Relaxed crystal structures

ZrRh4In3 (I4/mmm), relaxed in r2SCAN:
{"group": "I4/mmm", "cell": {"a": 4.383, "c": 13.894}, "sites": [["Zr", "2a", 0, 0, 0], ["Rh", "8g", 0, 0.5, 0.1247], ["In", "2b", 0, 0, 0.5], ["In", "4e", 0, 0, 0.2505]]}

Zr2FeRh (Fm-3m), relaxed in r2SCAN:
{"group": "Fm-3m", "cell": {"a": 6.501}, "sites": [["Zr", "8c", 0.25, 0.25, 0.25], ["Fe", "4a", 0, 0, 0], ["Rh", "4b", 0.5, 0.5, 0.5]]}

Zr4MnRh3 (Im-3m), relaxed in r2SCAN:
{"group": "Im-3m", "cell": {"a": 6.513}, "sites": [["Zr", "8c", 0.25, 0.25, 0.25], ["Mn", "2a", 0, 0, 0], ["Rh", "6b", 0, 0.5, 0.5]]}

ZrCoRh2 (P4/mmm), relaxed in r2SCAN:
{"group": "P4/mmm", "cell": {"a": 4.041, "c": 3.647}, "sites": [["Zr", "1a", 0, 0, 0], ["Co", "1c", 0.5, 0.5, 0], ["Rh", "2e", 0, 0.5, 0.5]]}

ZrCo3Rh4 (I4/mmm), relaxed in r2SCAN:
{"group": "I4/mmm", "cell": {"a": 3.893, "c": 14.508}, "sites": [["Zr", "2a", 0, 0, 0], ["Rh", "8g", 0, 0.5, 0.1352], ["Co", "2b", 0, 0, 0.5], ["Co", "4e", 0, 0, 0.2501]]}

ZrCoRh2 (I4/mmm), relaxed in r2SCAN:
{"group": "I4/mmm", "cell": {"a": 4.213, "c": 6.834}, "sites": [["Zr", "2a", 0, 0, 0], ["Co", "2b", 0, 0, 0.5], ["Rh", "4d", 0, 0.5, 0.25]]}

Zr2CoRh5 (P4/mmm), relaxed in r2SCAN:
{"group": "P4/mmm", "cell": {"a": 3.952, "c": 7.661}, "sites": [["Zr", "1a", 0, 0, 0], ["Zr", "1b", 0, 0, 0.5], ["Co", "1c", 0.5, 0.5, 0], ["Rh", "1d", 0.5, 0.5, 0.5], ["Rh", "4i", 0, 0.5, 0.244]]}

ZrCoRh2 (P4/mmm), relaxed in PBEsol:
{"group": "P4/mmm", "cell": {"a": 3.875, "c": 3.77}, "sites": [["Zr", "1a", 0, 0, 0], ["Co", "1c", 0.5, 0.5, 0], ["Rh", "2e", 0, 0.5, 0.5]]}

ZrCoRh2 (Cmcm), relaxed in r2SCAN:
{"group": "Cmcm", "cell": {"a": 5.716, "b": 9.333, "c": 4.458}, "sites": [["Zr", "4c", 0, 0.3441, 0.25], ["Co", "4c", 0, 0.8498, 0.25], ["Rh", "8g", 0.2399, 0.0919, 0.25]]}

ZrCo2Rh5 (P4/mmm), relaxed in r2SCAN:
{"group": "P4/mmm", "cell": {"a": 3.896, "c": 7.363}, "sites": [["Zr", "1a", 0, 0, 0], ["Rh", "1c", 0.5, 0.5, 0], ["Rh", "4i", 0, 0.5, 0.2726], ["Co", "1b", 0, 0, 0.5], ["Co", "1d", 0.5, 0.5, 0.5]]}

ZrCo3Rh4 (P4/mmm), relaxed in r2SCAN:
{"group": "P4/mmm", "cell": {"a": 5.573, "c": 3.57}, "sites": [["Zr", "1a", 0, 0, 0], ["Co", "2f", 0, 0.5, 0], ["Co", "1c", 0.5, 0.5, 0], ["Rh", "4k", 0.2618, 0.2618, 0.5]]}

ZrCo4Rh5 (P4/m), relaxed in r2SCAN:
{"group": "P4/m", "cell": {"a": 6.145, "c": 3.6}, "sites": [["Zr", "1a", 0, 0, 0], ["Co", "4j", 0.4108, 0.2101, 0], ["Rh", "4k", 0.1063, 0.3129, 0.5], ["Rh", "1d", 0.5, 0.5, 0.5]]}

ZrCo5Rh4 (P4/m), relaxed in r2SCAN:
{"group": "P4/m", "cell": {"a": 6.057, "c": 3.618}, "sites": [["Zr", "1a", 0, 0, 0], ["Co", "4j", 0.4148, 0.2185, 0], ["Rh", "4k", 0.112, 0.3156, 0.5], ["Co", "1d", 0.5, 0.5, 0.5]]}
